Relaxed point defects in Ca2GeO4 (Pnma)

Each is one defect in a periodic cell, named by the atoms that it adds and removes. Nearby atoms may have rearranged, and its site needn't be the most stable one. Unless it was free, the lattice is the bulk crystal's, which may come from another functional.

One interstitial Mg atom (Ca32Ge16MgO64, charge +1, atomic moments summing to 0.7 μB), loosely relaxed in r2SCAN:
113
Lattice="0 -6.7777 -10.4765 0 6.7777 -10.4765 11.3875 -6.7777 0" pbc="T T T"
O 1.893 -0.266 -19.473
Ge 1.125 -1.676 -18.703
Ca 5.668 -3.353 -18.338
Ge 10.268 -5.078 -17.983
O 9.472 -6.492 -17.219
O 9.482 -3.678 -17.194
O 0.503 1.699 -17.211
O 6.727 -1.686 -17.108
O 3.736 -3.74 -16.875
O 1.056 -1.689 -16.945
O 3.819 0.286 -16.861
O 6.237 -5.087 -16.829
Ge 4.599 -5.041 -16.073
Ca 3.147 -1.665 -15.751
Ca 11.363 -10.144 -15.707
Ca 11.361 -6.78 -15.716
Ca 8.222 -5.014 -15.663
Ca 11.317 -3.383 -15.706
Ge 6.758 -1.698 -15.349
O 7.483 -7.102 -14.702
O 7.548 -3.098 -14.572
O 5.123 -1.725 -14.608
O 10.29 -5.097 -14.484
O 4.701 -5.139 -14.323
O 10.814 -8.46 -14.175
O 1.847 -3.095 -14.236
O 1.846 -0.286 -14.244
Ge 1.077 -1.688 -13.444
Ca 2.51 -5.091 -13.141
Ca 5.689 -3.407 -13.091
Ca 5.653 0.007 -13.093
Ca 2.492 1.709 -13.144
Ca 8.847 -1.679 -13.036
Ca 8.906 -8.49 -12.854
Ca 5.647 -6.848 -12.907
Ge 10.278 -5.076 -12.723
O 0.555 -5.068 -11.984
O 9.505 -3.664 -11.95
O 0.522 1.685 -11.974
O 9.555 -10.456 -11.912
O 9.495 -6.471 -11.922
O 6.721 -1.706 -11.904
O 6.797 -8.509 -11.833
O 1.043 -1.677 -11.685
O 3.81 3.148 -11.667
O 1.032 5.101 -11.695
O 3.78 -6.428 -11.554
O 3.81 -3.628 -11.62
O 3.807 0.323 -11.608
O 6.226 1.732 -11.625
O 6.206 -5.055 -11.537
Ge 4.594 1.76 -10.888
Ge 4.568 -5.016 -10.794
Ca 3.175 -8.456 -10.556
Ca 11.378 -6.766 -10.455
Ca 0.027 -6.75 -10.483
Ca 0.036 -3.395 -10.456
Ca 3.171 -1.66 -10.516
Ca 8.21 1.719 -10.477
Ca 0.007 3.399 -10.497
Ca 8.196 -5.082 -10.415
Ge 6.773 -1.721 -10.156
Ge 6.79 -8.489 -10.078
O 5.145 -8.457 -9.36
O 5.163 -1.675 -9.357
O 7.583 -0.296 -9.426
O 10.316 -11.859 -9.261
O 7.545 -9.902 -9.29
O 7.573 -7.076 -9.319
O 10.316 -5.051 -9.252
O 7.555 -3.099 -9.341
O 4.607 1.754 -9.113
O 10.847 -8.471 -8.966
O 4.626 -5.016 -9.037
O 1.882 -3.083 -8.982
O 10.894 -1.681 -9.009
O 1.864 -0.27 -8.968
O 1.889 3.69 -9.014
Ge 1.088 -1.689 -8.202
Ca 5.76 0.108 -8.063
Ca 8.93 -1.664 -7.999
Ca 2.462 1.734 -7.968
Ca 5.687 -6.747 -7.867
Ca 2.501 -5.066 -7.88
Ca 8.871 -8.466 -7.802
Ca 5.701 -3.344 -7.803
Ge 10.262 -5.053 -7.497
O 0.512 1.732 -6.751
O 9.496 -6.466 -6.718
O 9.46 -3.638 -6.727
O 6.812 -1.637 -6.566
O 3.82 -3.669 -6.36
O 1.015 -1.693 -6.446
O 6.233 -5.073 -6.34
O 4.133 0.104 -6.244
Ge 4.594 -5.088 -5.599
Ca 11.365 -6.762 -5.245
Ca 8.204 -5.171 -5.174
Ca 3.047 -1.82 -5.168
Ge 8.038 -1.79 -5.185
Mg 5.725 -0.663 -5.223
O 7.526 -7.074 -4.08
O 7.744 -3.133 -4.061
O 10.331 -5.074 -4.017
O 4.846 -1.602 -3.854
O 4.617 -5.087 -3.844
O 1.79 -0.272 -3.759
O 10.781 -8.449 -3.747
O 1.741 -3.125 -3.733
Ge 1.015 -1.676 -2.972
Ca 5.708 -3.314 -2.759
Ge 10.311 -5.076 -2.26
O 9.53 -6.48 -1.485

One interstitial Zn atom (Ca32Ge16O64Zn, charge +2), relaxed in r2SCAN:
113
Lattice="0 -6.7777 -10.4765 0 6.7777 -10.4765 11.3875 -6.7777 0" pbc="T T T"
O 1.888 -0.254 -19.503
Ge 1.1 -1.642 -18.71
Ca 5.749 -3.408 -18.328
Ge 10.323 -5.069 -17.969
O 9.522 -6.465 -17.196
O 9.582 -3.639 -17.178
O 0.573 1.677 -17.22
O 6.837 -1.741 -17.129
O 1.088 -1.709 -16.952
O 3.813 -3.661 -16.895
O 3.846 0.246 -16.884
O 6.157 -5.168 -16.796
Ge 4.545 -5.041 -16.044
Ca 3.227 -1.673 -15.753
Ca 8.227 -5.066 -15.674
Ca 0.08 -3.409 -15.673
Ca 0.008 -0.027 -15.717
Ca 0.075 3.333 -15.719
Ge 6.921 -1.701 -15.375
O 7.606 -7.008 -14.562
O 5.288 -1.577 -14.637
O 10.354 -5.096 -14.495
O 7.581 -3.129 -14.529
O 4.578 -5.044 -14.296
O 10.901 -8.494 -14.192
O 1.944 -3.082 -14.224
O 1.906 -0.273 -14.244
Ge 1.148 -1.679 -13.444
Ca 5.746 -6.717 -13.082
Ca 2.503 -5.035 -13.074
Ca 5.661 -3.339 -13.105
Ca 5.781 0.046 -13.095
Ca 2.56 1.689 -13.136
Ca 8.915 -8.442 -13.032
Ca 8.836 -1.82 -12.875
Ge 10.328 -5.096 -12.735
O 0.516 -5.007 -11.987
O 0.582 1.735 -12.002
O 9.491 -10.405 -11.879
O 6.768 -8.443 -11.888
O 9.583 -6.505 -11.931
O 9.529 -3.733 -11.896
O 6.737 -1.676 -11.851
O 1.118 -1.676 -11.684
O 1.127 5.166 -11.74
O 3.854 -6.467 -11.64
O 6.26 -5.024 -11.595
O 3.828 -3.66 -11.597
O 3.897 0.286 -11.64
O 6.282 1.728 -11.602
O 3.85 3.104 -11.617
Ge 4.651 1.704 -10.855
Ge 4.63 -5.066 -10.839
Ca 3.219 -8.437 -10.539
Ca 0.031 -6.73 -10.496
Ca 3.22 -1.679 -10.519
Ca 0.071 0.033 -10.492
Ca 0.028 3.438 -10.51
Ca 8.241 -5.104 -10.413
Ca 0.02 -3.344 -10.448
Ca 8.225 1.694 -10.398
Ge 6.799 -8.486 -10.133
Ge 6.795 -1.7 -10.089
O 5.177 -8.507 -9.358
O 7.58 -7.081 -9.357
O 10.354 -11.831 -9.251
O 7.579 -9.891 -9.343
O 7.603 -3.097 -9.326
O 5.167 -1.716 -9.332
O 7.552 -0.281 -9.31
O 10.468 -5.058 -9.235
O 4.667 -5.106 -9.082
O 4.678 1.687 -9.089
O 10.863 -1.645 -9.002
O 1.935 -0.232 -8.952
O 1.87 3.74 -9.049
O 10.905 -8.41 -8.947
O 1.907 -3.063 -8.943
Ge 1.141 -1.643 -8.205
Ca 2.569 1.853 -8.085
Ca 8.889 -8.497 -7.901
Ca 5.732 -6.815 -7.874
Ca 2.54 -5.101 -7.932
Ca 5.724 -3.424 -7.88
Ca 5.698 -0.022 -7.867
Ca 8.914 -1.676 -7.816
Ge 10.366 -5.105 -7.492
O 9.427 -6.445 -6.816
O 9.658 -3.664 -6.717
O 0.622 1.587 -6.665
O 6.755 -1.702 -6.625
O 6.25 -5.118 -6.375
O 3.855 -3.744 -6.411
O 1.11 -1.575 -6.41
O 3.594 0.335 -6.257
Zn 1.675 0.241 -5.778
Ge 4.627 -5.149 -5.615
Ca 8.16 -4.856 -5.274
Ca 3.336 -1.942 -5.25
Ge 6.826 -1.622 -4.867
Ca 10.275 -7.007 -4.847
O 7.914 -7.131 -4.222
O 7.583 -3.032 -4.084
O 5.195 -1.632 -4.106
O 10.213 -4.967 -3.985
O 4.69 -5.063 -3.859
O 1.623 -0.17 -3.86
O 1.965 -3.029 -3.772
O 10.809 -8.72 -3.604
Ge 1.084 -1.682 -3.008
Ca 5.728 -3.349 -2.605
Ge 10.255 -5.005 -2.218
O 9.538 -6.488 -1.522

One interstitial Zn atom (Ca32Ge16O64Zn), loosely relaxed in r2SCAN:
113
Lattice="0 -6.7777 -10.4765 0 6.7777 -10.4765 11.3875 -6.7777 0" pbc="T T T"
O 1.899 -0.308 -19.466
Ge 1.104 -1.709 -18.69
Ca 5.696 -3.377 -18.325
Ge 10.29 -5.156 -17.986
O 9.52 -6.556 -17.18
O 9.474 -3.763 -17.226
O 0.543 1.612 -17.247
O 6.613 -1.648 -17.115
O 3.815 -3.682 -16.856
O 1.073 -1.726 -16.931
O 3.803 0.296 -16.865
O 6.238 -5.081 -16.824
Ge 4.602 -5.078 -16.075
Ca 3.199 -1.692 -15.769
Ca 11.366 -6.842 -15.713
Ca 8.199 -5.179 -15.673
Zn 9.259 -2.236 -15.724
Ge 6.787 -1.621 -15.354
O 7.582 -7.093 -14.565
O 7.549 -3.11 -14.572
O 5.155 -1.704 -14.585
O 10.358 -5.068 -14.521
O 4.636 -5.1 -14.317
O 10.861 -8.515 -14.2
O 1.902 -3.101 -14.231
O 1.865 -0.287 -14.239
Ge 1.109 -1.704 -13.453
Ca 2.511 -5.094 -13.157
Ca 5.701 -6.786 -13.095
Ca 5.68 -3.391 -13.107
Ca 5.631 -0.015 -13.065
Ca 2.531 1.674 -13.105
Ca 8.883 -8.486 -13.044
Ca 8.858 -1.645 -12.931
Ge 10.292 -5.062 -12.756
O 9.511 -10.465 -11.952
O 9.53 -6.48 -11.978
O 0.544 -5.065 -11.988
O 9.503 -3.67 -11.958
O 0.537 1.723 -12.001
O 6.75 -8.486 -11.89
O 6.734 -1.706 -11.856
O 1.064 -1.69 -11.694
O 1.132 5.1 -11.661
O 3.824 -6.495 -11.626
O 6.229 -5.082 -11.601
O 3.817 -3.677 -11.634
O 3.797 0.293 -11.58
O 6.224 1.679 -11.574
O 3.833 3.1 -11.604
Ge 4.595 -5.081 -10.852
Ge 4.597 1.696 -10.811
Ca 11.379 -10.161 -10.476
Ca 3.201 -8.481 -10.507
Ca 0.053 -6.765 -10.476
Ca 3.179 -1.708 -10.52
Ca 0.022 0.026 -10.486
Ca 0.017 3.41 -10.496
Ca 8.21 -5.073 -10.446
Ca 8.206 1.694 -10.425
Ge 6.776 -8.475 -10.133
Ge 6.773 -1.701 -10.097
O 5.157 -8.471 -9.364
O 7.544 -7.049 -9.376
O 10.343 -11.889 -9.267
O 7.568 -9.868 -9.344
O 10.348 -5.035 -9.291
O 7.547 -3.113 -9.325
O 5.143 -1.689 -9.345
O 7.562 -0.292 -9.335
O 4.621 -5.064 -9.093
O 4.634 1.698 -9.055
O 10.865 -8.452 -8.979
O 1.862 -3.117 -9.012
O 10.866 -1.68 -8.983
O 1.888 -0.295 -9.005
O 1.869 3.657 -8.995
Ge 1.111 -1.699 -8.224
Ca 8.863 -8.386 -7.901
Ca 5.672 -6.753 -7.876
Ca 2.521 -5.1 -7.93
Ca 5.702 0.007 -7.852
Ca 2.505 1.683 -7.891
Ca 5.669 -3.382 -7.846
Ca 8.879 -1.71 -7.831
Ge 10.295 -5.016 -7.528
O 9.428 -6.382 -6.814
O 9.571 -3.604 -6.704
O 0.523 1.646 -6.741
O 6.755 -1.698 -6.634
O 1.125 -1.725 -6.465
O 3.78 -3.676 -6.369
O 3.84 0.29 -6.387
O 6.203 -5.062 -6.349
Ge 4.572 -5.08 -5.592
Ca 11.283 -6.875 -5.278
Ca 3.22 -1.65 -5.281
Ca 8.197 -5.087 -5.206
Ca 0.332 -3.518 -5.235
Ca 0.038 3.338 -5.223
Ge 6.803 -1.719 -4.875
O 7.574 -3.121 -4.091
O 5.174 -1.704 -4.119
O 7.453 -6.973 -4.002
O 10.32 -5.128 -4.017
O 4.606 -5.094 -3.833
O 1.84 -0.283 -3.786
O 2.007 -3.085 -3.715
O 10.906 -8.615 -3.636
Ge 1.165 -1.703 -2.942
Ca 5.694 -3.412 -2.622
Ge 10.297 -5.087 -2.259
O 9.546 -6.49 -1.443

One interstitial Zn atom (Ca32Ge16O64Zn, charge +1, atomic moments summing to 0.6 μB), loosely relaxed in r2SCAN:
113
Lattice="0 -6.7777 -10.4765 0 6.7777 -10.4765 11.3875 -6.7777 0" pbc="T T T"
O 1.893 -0.313 -19.486
Ge 1.098 -1.706 -18.694
Ca 5.687 -3.368 -18.329
Ge 10.302 -5.126 -17.967
O 0.564 1.562 -17.275
O 9.485 -6.503 -17.182
O 9.576 -3.685 -17.152
O 6.717 -1.65 -17.119
O 3.821 -3.663 -16.856
O 1.061 -1.72 -16.934
O 3.818 0.278 -16.87
O 6.239 -5.065 -16.82
Ge 4.599 -5.063 -16.075
Ca 3.178 -1.69 -15.767
Ca 11.348 -6.848 -15.708
Ca 8.179 -5.244 -15.676
Zn 9.349 -2.454 -15.574
Ge 6.777 -1.604 -15.365
O 7.573 -7.109 -14.558
O 7.669 -3.048 -14.638
O 5.173 -1.722 -14.594
O 10.356 -5.008 -14.548
O 4.646 -5.091 -14.317
O 10.85 -8.513 -14.204
O 1.893 -3.099 -14.234
O 1.847 -0.278 -14.245
Ge 1.099 -1.702 -13.456
Ca 2.503 -5.091 -13.154
Ca 5.691 -6.799 -13.089
Ca 5.689 -3.4 -13.096
Ca 5.649 -0.008 -13.064
Ca 2.533 1.663 -13.083
Ca 8.877 -8.485 -13.035
Ca 8.847 -1.608 -12.861
Ge 10.291 -5.04 -12.776
O 9.526 -6.46 -12.008
O 0.547 -5.053 -11.974
O 9.495 -3.653 -11.973
O 0.527 1.74 -12.007
O 9.514 -10.451 -11.946
O 6.747 -8.491 -11.882
O 6.728 -1.707 -11.855
O 1.062 -1.681 -11.699
O 1.025 5.099 -11.699
O 3.813 -6.495 -11.629
O 6.231 -5.091 -11.612
O 3.835 -3.675 -11.644
O 3.815 0.283 -11.586
O 6.227 1.679 -11.578
O 3.826 3.092 -11.598
Ge 4.598 -5.087 -10.859
Ge 4.601 1.692 -10.81
Ca 11.379 -10.144 -10.474
Ca 3.179 -8.485 -10.524
Ca 0.035 -6.745 -10.457
Ca 8.203 -5.079 -10.452
Ca 11.374 -3.372 -10.476
Ca 3.179 -1.708 -10.525
Ca 0.013 0.031 -10.498
Ca 8.2 1.708 -10.421
Ge 6.775 -8.476 -10.125
Ge 6.762 -1.702 -10.091
O 5.149 -8.464 -9.365
O 7.555 -7.056 -9.368
O 7.565 -9.866 -9.325
O 10.318 -5.058 -9.279
O 7.542 -3.113 -9.325
O 5.136 -1.689 -9.337
O 7.558 -0.292 -9.338
O 10.312 -11.841 -9.241
O 4.636 -5.07 -9.099
O 4.639 1.703 -9.054
O 10.867 -8.441 -8.975
O 1.865 -3.115 -9.008
O 10.851 -1.669 -8.97
O 1.891 -0.283 -9.015
O 1.855 3.661 -9.008
Ge 1.118 -1.687 -8.236
Ca 2.541 -5.12 -7.964
Ca 8.876 -8.393 -7.885
Ca 5.69 -6.751 -7.876
Ca 5.695 0.012 -7.851
Ca 2.506 1.696 -7.902
Ca 5.661 -3.383 -7.841
Ca 8.867 -1.713 -7.828
Ge 10.282 -5.043 -7.519
O 9.458 -6.43 -6.769
O 0.521 1.66 -6.753
O 9.536 -3.637 -6.706
O 6.748 -1.696 -6.629
O 1.13 -1.715 -6.473
O 3.742 -3.692 -6.351
O 3.832 0.305 -6.378
O 6.198 -5.062 -6.338
Ge 4.563 -5.09 -5.589
Ca 11.319 -6.844 -5.294
Ca 0.497 -3.574 -5.297
Ca 3.226 -1.63 -5.274
Ca 8.202 -5.072 -5.201
Ca 0.025 3.344 -5.23
Ge 6.793 -1.734 -4.871
O 7.566 -3.13 -4.081
O 5.166 -1.711 -4.116
O 7.526 -7.014 -4.022
O 10.328 -5.125 -4.013
O 10.834 -8.662 -3.768
O 4.606 -5.111 -3.83
O 1.775 -0.29 -3.783
O 2.002 -3.078 -3.692
Ge 1.094 -1.72 -2.973
Ca 5.683 -3.413 -2.615
Ge 10.305 -5.066 -2.255
O 9.55 -6.467 -1.437

One interstitial C atom (CCa32Ge16O64, charge +2), loosely relaxed in r2SCAN:
113
Lattice="0 -6.7777 -10.4765 0 6.7777 -10.4765 11.3875 -6.7777 0" pbc="T T T"
O 1.809 -0.247 -19.457
Ge 1.071 -1.695 -18.702
Ca 5.677 -3.388 -18.347
Ge 10.06 -4.955 -18.16
O 9.662 -6.404 -17.235
O 9.416 -3.62 -17.173
O 6.782 -1.725 -17.109
O 3.794 -3.697 -16.879
O 1.061 -1.633 -16.943
O 1.149 1.939 -16.888
O 6.202 -5.097 -16.842
O 3.983 0.239 -16.85
Ge 4.57 -5.101 -16.082
Ca 3.21 -1.715 -15.762
Ca 8.153 -5.097 -15.657
Ca 0.029 -3.369 -15.744
Ca 0.011 0.013 -15.672
Ca 11.138 -3.283 -15.493
Ge 6.815 -1.699 -15.351
O 7.561 -7.06 -14.595
O 7.607 -3.1 -14.568
O 5.176 -1.716 -14.612
O 10.288 -5.116 -14.484
O 4.616 -5.075 -14.324
O 10.87 -8.459 -14.216
O 1.888 -3.109 -14.243
O 1.885 -0.296 -14.231
Ge 1.114 -1.71 -13.457
Ca 2.493 1.732 -13.204
Ca 8.85 -8.452 -13.097
Ca 5.673 -6.786 -13.134
Ca 2.508 -5.072 -13.109
Ca 5.714 -3.394 -13.124
Ca 5.669 0.017 -13.143
Ca 8.832 -1.677 -13.006
Ge 10.287 -5.107 -12.719
O 9.452 -10.437 -12.029
O 0.487 -5.054 -11.973
O 9.527 -3.686 -11.962
O 0.546 1.677 -11.995
O 6.741 -8.463 -11.897
O 9.549 -6.526 -11.933
O 6.706 -1.668 -11.884
O 6.286 -5.088 -11.661
O 1.083 -1.75 -11.684
O 3.757 0.333 -11.659
O 6.144 1.713 -11.655
O 3.771 3.15 -11.654
O 1.073 5.123 -11.665
O 3.844 -6.483 -11.605
O 3.837 -3.682 -11.567
Ge 4.683 -5.094 -10.874
Ge 4.534 1.741 -10.877
Ca 3.289 -1.625 -10.666
Ca 11.185 -10.142 -10.579
Ca 3.19 -8.457 -10.515
Ca 0.036 -0.015 -10.527
Ca 11.317 0.008 -10.495
Ca 8.076 1.688 -10.548
Ca 0.018 3.39 -10.495
Ca 8.229 -5.081 -10.441
Ge 6.788 -8.474 -10.141
Ge 6.789 -1.681 -10.127
O 10.068 -11.831 -9.427
O 7.55 -9.887 -9.355
O 7.616 -7.081 -9.372
O 7.615 -3.072 -9.37
O 5.153 -1.721 -9.372
O 5.172 -8.431 -9.349
O 10.393 -5.123 -9.273
O 7.538 -0.263 -9.343
O 4.824 -5.1 -9.116
O 4.582 1.699 -9.118
O 10.809 -8.489 -8.988
O 10.842 -1.699 -8.995
O 1.986 -0.649 -8.959
O 1.878 3.691 -8.988
O 1.222 -3.692 -8.332
Ge 0.904 -1.666 -8.061
Ca 2.928 -5.37 -7.969
Ca 5.81 -3.376 -7.861
Ca 5.649 -0.004 -7.88
Ca 2.53 1.715 -7.895
Ca 8.816 -8.426 -7.815
Ca 5.882 -6.779 -7.838
Ca 8.888 -1.673 -7.834
Ge 10.308 -5.084 -7.514
C 0.573 -4.445 -7.445
O 0.56 1.665 -6.768
O 9.542 -6.494 -6.726
O 9.549 -3.664 -6.749
O 6.795 -1.652 -6.666
O 3.916 -3.689 -6.461
O 6.314 -5.064 -6.355
O 3.783 0.274 -6.39
O 0.924 -1.723 -6.343
Ge 4.684 -5.063 -5.613
Ca 3.168 -1.735 -5.291
Ca 8.243 -5.062 -5.178
Ca 0.007 0.072 -5.172
Ge 6.787 -1.686 -4.909
O 5.146 -1.687 -4.176
O 7.566 -7.054 -4.103
O 7.554 -3.09 -4.122
O 10.339 -5.031 -4.04
O 4.626 -5.051 -3.864
O 1.777 -3.074 -3.766
O 1.898 -0.263 -3.751
O 10.828 -8.355 -3.637
Ge 1.107 -1.638 -2.943
Ca 5.678 -3.359 -2.65
Ge 10.255 -5.078 -2.29
O 9.468 -6.473 -1.516

One interstitial C atom (CCa32Ge16O64, charge +4), loosely relaxed in r2SCAN:
113
Lattice="0 -6.7777 -10.4765 0 6.7777 -10.4765 11.3875 -6.7777 0" pbc="T T T"
O 1.887 -0.29 -19.485
Ge 1.05 -1.64 -18.684
Ca 5.707 -3.386 -18.613
Ge 10.279 -5.125 -18.022
O 9.502 -3.701 -17.261
O 0.52 1.648 -17.252
O 9.483 -6.495 -17.191
O 6.767 -1.812 -17.18
O 3.704 -3.449 -17.079
O 0.998 -1.672 -16.926
O 6.168 -4.824 -16.758
O 3.913 0.212 -16.844
Ge 4.861 -4.026 -15.93
Ca 3.011 -1.561 -15.818
Ca 11.308 -6.778 -15.706
Ca 8.229 -5.141 -15.741
Ge 6.912 -1.896 -15.45
O 5.2 -2.573 -14.878
O 4.146 -5.243 -14.721
O 7.466 -7.018 -14.563
O 10.232 -5.048 -14.551
O 7.305 -0.415 -14.589
O 7.768 -3.152 -14.548
O 10.837 -8.497 -14.208
O 1.899 -3.051 -14.245
O 1.81 -0.253 -14.236
Ge 1.067 -1.68 -13.448
Ca 2.599 1.597 -13.196
Ca 8.883 -8.432 -13.065
Ca 5.642 -6.859 -13.063
Ge 0.796 4.151 -13.091
Ca 8.892 -1.567 -13.037
Ca 5.697 0.013 -13.001
Ca 2.475 -4.822 -12.919
Ge 10.123 -4.917 -12.813
Ca 6.175 -3.407 -12.783
O 0.438 2.428 -12.329
O 9.491 -10.401 -11.966
O 0.509 -5.022 -11.972
O 6.783 -8.451 -11.937
O 9.726 -6.396 -11.94
O 9.248 -3.631 -11.949
O 6.818 -1.556 -11.776
O 3.769 -6.43 -11.669
O 4.061 -3.633 -11.656
O 1.09 -1.667 -11.69
O 6.294 -5.248 -11.562
O 3.79 0.257 -11.634
O 6.181 1.677 -11.554
O 3.768 3.069 -11.622
O 1.025 5.038 -11.617
Ge 4.645 -5.121 -10.828
Ge 4.535 1.67 -10.824
Ca 3.14 -8.469 -10.528
Ca 0.015 -6.736 -10.496
Ca 3.226 -1.71 -10.487
Ca 11.34 -10.122 -10.447
Ca 0.063 0.017 -10.43
Ca 8.206 1.7 -10.433
Ca 8.227 -5.102 -10.311
Ca 11.14 -3.31 -10.267
Ge 6.838 -8.429 -10.184
Ge 6.806 -1.582 -10.003
O 5.183 -8.421 -9.48
O 7.587 -9.857 -9.42
O 10.317 -11.856 -9.295
O 7.618 -7.073 -9.337
O 7.579 -3.043 -9.326
O 5.165 -1.61 -9.276
O 10.349 -5.148 -9.181
O 7.535 -0.183 -9.187
O 4.661 -5.102 -9.081
O 4.555 1.655 -9.062
O 10.903 -8.407 -8.966
O 1.895 -3.096 -8.999
O 1.932 -0.263 -8.965
O 1.727 3.681 -8.998
O 10.788 -1.567 -8.92
Ge 1.148 -1.679 -8.208
Ca 8.908 -8.495 -7.865
Ca 5.726 -6.811 -7.88
Ca 2.517 -5.103 -7.92
Ca 5.714 -3.393 -7.866
Ca 2.434 1.789 -7.939
Ca 8.851 -1.706 -7.718
Ca 5.663 0.079 -7.74
Ge 10.309 -5.183 -7.411
O 9.515 -3.753 -6.694
O 0.555 1.608 -6.656
O 9.55 -6.59 -6.61
O 6.679 -1.65 -6.608
O 6.293 -5.109 -6.389
O 3.859 -3.788 -6.413
O 1.103 -1.721 -6.443
O 3.647 0.327 -6.095
Ge 4.685 -5.153 -5.616
Ca 11.321 -10.184 -5.384
Ca 3.146 -2.04 -5.286
Ca 8.202 -5.091 -5.171
Ca 11.37 -3.415 -5.226
Ca 0.036 -0.087 -5.142
Ge 6.739 -1.688 -4.853
C 3.356 0.645 -4.914
O 2.376 0.191 -4.239
O 7.544 -3.084 -4.096
O 5.085 -1.704 -4.121
O 10.327 -5.146 -4.004
O 4.677 -5.15 -3.851
O 1.954 -3.204 -3.798
O 10.927 -8.664 -3.625
Ca 5.7 -3.409 -2.599
Ge 10.265 -5.029 -2.251
O 9.501 -6.445 -1.477

One interstitial C atom (CCa32Ge16O64), loosely relaxed in r2SCAN:
113
Lattice="0 -6.7777 -10.4765 0 6.7777 -10.4765 11.3875 -6.7777 0" pbc="T T T"
O 1.896 -0.263 -19.473
Ge 1.129 -1.692 -18.721
Ca 5.751 -3.374 -18.319
Ge 10.356 -5.09 -18.027
O 9.687 -6.586 -17.287
O 9.42 -3.763 -17.3
O 0.548 1.808 -17.196
O 6.748 -1.586 -17.145
O 1.118 -1.697 -16.962
O 3.87 -3.674 -16.875
O 3.819 0.312 -16.85
O 6.26 -5.112 -16.82
Ge 4.613 -5.093 -16.085
Ca 8.307 -5.476 -15.84
Ca 3.231 -1.7 -15.778
Ca 0.013 -3.35 -15.738
Ca 11.104 -3.313 -15.66
Ca 0.163 0.042 -15.743
Ge 6.847 -1.601 -15.367
C 8.098 -3.122 -14.761
O 7.587 -7.179 -14.587
O 5.2 -1.671 -14.598
O 10.355 -5.186 -14.521
O 4.602 -5.067 -14.327
O 1.9 -3.098 -14.253
O 10.892 -8.435 -14.234
O 1.95 -0.298 -14.24
O 7.503 -4.032 -14.141
Ge 1.132 -1.687 -13.469
Ca 2.514 -5.094 -13.164
Ca 2.508 1.712 -13.158
Ca 8.899 -8.465 -13.071
Ca 5.749 -6.722 -13.13
Ca 5.698 0.042 -13.102
Ca 5.53 -3.341 -13.042
Ca 8.961 -1.539 -12.943
Ge 10.28 -5.083 -12.766
O 9.49 -6.47 -11.962
O 0.563 -5.053 -11.998
O 9.574 -3.633 -11.987
O 0.531 1.669 -12.009
O 9.543 -10.406 -11.95
O 6.76 -8.439 -11.892
O 6.775 -1.686 -11.906
O 1.077 -1.674 -11.71
O 1.106 5.096 -11.706
O 3.829 -6.496 -11.639
O 6.19 -5.037 -11.574
O 3.753 -3.679 -11.593
O 3.832 0.298 -11.609
O 6.24 1.718 -11.581
O 3.819 3.106 -11.621
Ge 4.561 -5.086 -10.83
Ge 4.604 1.708 -10.833
Ca 3.21 -8.465 -10.532
Ca 0.067 -6.759 -10.494
Ca 11.37 -6.773 -10.492
Ca 8.205 -5.055 -10.475
Ca 0.041 -3.367 -10.486
Ca 3.164 -1.665 -10.5
Ca 0.052 3.378 -10.511
Ca 8.228 1.734 -10.424
Ge 6.799 -8.44 -10.132
Ge 6.802 -1.679 -10.141
O 7.585 -9.843 -9.354
O 5.173 -8.469 -9.366
O 7.566 -7.027 -9.355
O 7.578 -3.088 -9.365
O 5.169 -1.69 -9.392
O 7.574 -0.273 -9.355
O 10.394 -11.861 -9.304
O 10.333 -5.066 -9.273
O 4.6 -5.063 -9.075
O 4.657 1.712 -9.073
O 10.842 -8.467 -8.989
O 1.875 -3.069 -8.985
O 10.893 -1.704 -9.018
O 1.853 -0.269 -8.986
O 1.912 3.683 -9.023
Ge 1.072 -1.677 -8.203
Ca 5.674 -6.749 -7.884
Ca 2.513 -5.038 -7.883
Ca 5.709 -3.386 -7.884
Ca 8.913 -1.73 -7.873
Ca 5.682 -0.008 -7.876
Ca 2.533 1.713 -7.912
Ca 8.871 -8.45 -7.835
Ge 10.31 -5.074 -7.514
O 0.556 1.73 -6.76
O 9.552 -6.484 -6.721
O 9.533 -3.665 -6.735
O 6.782 -1.696 -6.652
O 6.239 -5.066 -6.368
O 3.855 -3.651 -6.401
O 0.993 -1.689 -6.446
O 3.83 0.284 -6.396
Ge 4.611 -5.061 -5.605
Ca 3.151 -1.716 -5.305
Ca 8.226 -5.069 -5.218
Ca 0.046 0.055 -5.237
Ge 6.764 -1.775 -4.892
O 7.537 -3.165 -4.09
O 5.141 -1.694 -4.135
O 7.571 -6.955 -4.048
O 10.347 -5.037 -4.019
O 4.629 -5.051 -3.846
O 1.809 -3.11 -3.789
O 1.926 -0.284 -3.782
O 10.868 -8.341 -3.683
Ge 1.129 -1.674 -2.991
Ca 5.685 -3.367 -2.602
Ge 10.318 -5.026 -2.261
O 9.549 -6.417 -1.44
